Relaxed surfaces of Cu2GeTeS2 (Cc)

Miller indices refer to the conventional cell with roughly a = 6.8 Å, b = 11.8 Å, c = 6.8 Å, beta = 109.4°. A slab's termination, or an adsorbate's site, needn't be the most stable one. Unless it was free, the lattice is the bulk crystal's, which may come from another functional.

A (001) slab (8 Cu, 4 Ge, 8 S and 4 Te atoms), relaxed in r2SCAN with the first 12 atoms held:
24
Lattice="6.7649 0 0 -3.3825 5.8257 0 0 0 24.7188" pbc="T T F"
Cu 3.388 2.674 10.311
Ge -0.179 4.834 10.466
Cu -0.068 1.2 10.575
S 2.117 0.972 11.227
S -1.261 3.014 11.22
Te 2.265 4.792 11.214
Cu -1.094 3.151 13.491
Ge 2.104 0.992 13.647
Cu 2.216 4.625 13.756
Te 4.549 1.034 14.395
S 1.022 2.811 14.401
S -2.365 4.854 14.408
Ge 4.076 0.892 6.851
Te -0.221 0.921 7.909
Cu 1.076 3.048 7.935
Cu -2.404 4.574 7.862
S 3.241 2.7 8.057
S -0.219 4.831 8.174
Cu 1.169 2.786 16.718
Ge -2.376 4.911 16.854
Cu 4.562 1.17 16.978
S 3.346 3.032 17.413
S 0.004 0.979 17.463
Te 0.027 4.84 17.76

A (010) slab (8 Cu, 4 Ge, 8 S and 4 Te atoms), relaxed in r2SCAN:
24
Lattice="6.7649 0 0 -2.1983 6.3613 0 0 0 23.9673" pbc="T T F"
Te 2.2 3.108 6.911
S 4.361 6.36 7.148
Cu 2.479 5.427 7.849
Ge 0.155 2.014 7.905
Cu -1.101 5.494 8.824
S 5.394 3.229 8.925
Cu 3.286 2.315 9.149
S 3.178 0.007 9.229
Cu -0.101 2.397 10.603
S 2.051 3.209 10.952
Ge 2.049 5.62 11.057
Te 4.537 6.249 11.058
Ge 3.148 2.439 12.91
Te 5.636 3.069 12.909
S 3.15 0.028 13.015
Cu -1.2 5.578 13.364
S 2.079 3.188 14.738
Cu 2.186 5.495 14.818
S 6.494 0.049 15.042
Cu -0.002 2.313 15.144
Cu 3.578 2.247 16.118
Ge -0.945 5.194 16.062
S 5.46 3.179 16.819
Te 1.101 6.289 17.057

A (11-2) slab (16 Cu, 8 Ge, 16 S and 8 Te atoms), relaxed in r2SCAN with the first 21 atoms held:
48
Lattice="6.7365 0 0 -1.0467 11.6832 0 0 0 28.1459" pbc="T T F"
Ge 6.011 4.522 11.46
Te 4.748 2.359 11.972
Ge 3.836 9.528 12.002
Te 2.644 7.33 12.538
Cu 2.353 2.929 12.68
S 1.584 0.755 13.006
Cu 0.185 7.857 12.957
S 6.022 5.822 13.501
Cu 6.153 1.005 13.613
S 3.812 10.844 14.032
Cu 3.912 6.116 14.403
S 2.555 4.229 14.544
Ge 1.568 11.298 14.645
Ge 0.439 4.621 15.188
Te 0.304 9.135 15.158
Te 5.984 2.423 15.723
Cu 4.646 9.705 15.865
Cu 3.525 2.95 16.142
S 3.877 7.532 16.192
S 2.625 0.915 16.686
Cu 1.709 7.781 16.799
S 0.429 4.413 7.638
S 3.654 2.483 8.299
Te 1.302 6.729 8.315
Cu 5.146 4.081 8.514
Ge 1.551 2.877 8.933
Te 0.401 0.598 9.121
Cu 4.679 1.018 9.767
S 4.828 5.758 10.013
Cu -0.433 7.456 9.986
Cu 2.576 6 10.371
S 2.741 10.691 10.436
S 1.505 4.079 10.987
Cu 0.618 11.149 11.089
S -0.715 9.198 11.354
S 0.416 5.945 17.04
Cu 0.49 1.254 17.706
S 4.877 10.977 17.747
Ge 5.053 6.868 18.02
Cu 1.367 4.412 18.325
Ge 2.717 11.26 18.333
Cu -0.802 9.106 18.406
Te 3.836 4.548 18.468
Te 1.614 9.053 19.091
Cu 5.033 2.605 19.449
S 0.493 2.749 19.469
S 3.681 0.981 20.071
Ge 1.27 0.755 20.212

A (13-1) slab (16 Cu, 8 Ge, 16 S and 8 Te atoms), relaxed in r2SCAN with the first 24 atoms held:
48
Lattice="7.8307 0 0 1.913 10.094 0 0 0 24.8926" pbc="T T F"
Cu 1.963 0.526 10.302
Cu 1.761 7.076 10.417
Ge 5.725 0.669 10.456
Ge 7.668 4.058 10.491
Cu 3.906 4.156 10.677
Cu 5.676 7.351 10.807
S 7.649 6.184 11.216
S 5.71 2.886 11.295
Te 1.84 9.473 11.316
S 5.68 9.614 11.293
Te 1.87 2.816 11.419
S 3.734 6.301 11.381
Cu 7.821 6.132 13.473
Cu 5.706 2.588 13.589
Ge 3.753 6.275 13.628
Ge 5.695 9.664 13.662
Cu 1.933 9.762 13.848
Cu 1.791 2.864 13.979
S 3.764 1.697 14.387
Te 5.786 4.985 14.488
S 1.794 5.126 14.464
S 3.737 8.492 14.466
S 7.679 1.814 14.553
Te 7.728 8.422 14.591
Ge 3.505 8.483 6.845
Ge 1.559 5.209 6.912
Cu 5.78 5.054 7.856
S 1.64 0.443 8.033
Cu 3.597 1.417 7.971
Cu 7.667 1.713 8.044
Te 3.612 3.923 8.046
Cu 7.89 8.552 8.015
S 5.676 0.66 8.202
S 7.629 3.945 8.197
S 1.814 7.244 8.166
Te 5.629 7.477 8.157
Cu 3.934 1.683 16.702
Ge 7.682 1.771 16.824
Ge 1.789 5.222 16.858
Cu 3.81 8.244 16.863
Cu 5.748 5.365 17.029
Cu 7.671 8.618 17.149
S 7.702 4.092 17.474
S 1.8 7.36 17.482
S 5.805 7.488 17.486
S 5.836 0.797 17.614
Te 1.906 0.57 17.831
Te 3.799 3.966 17.885
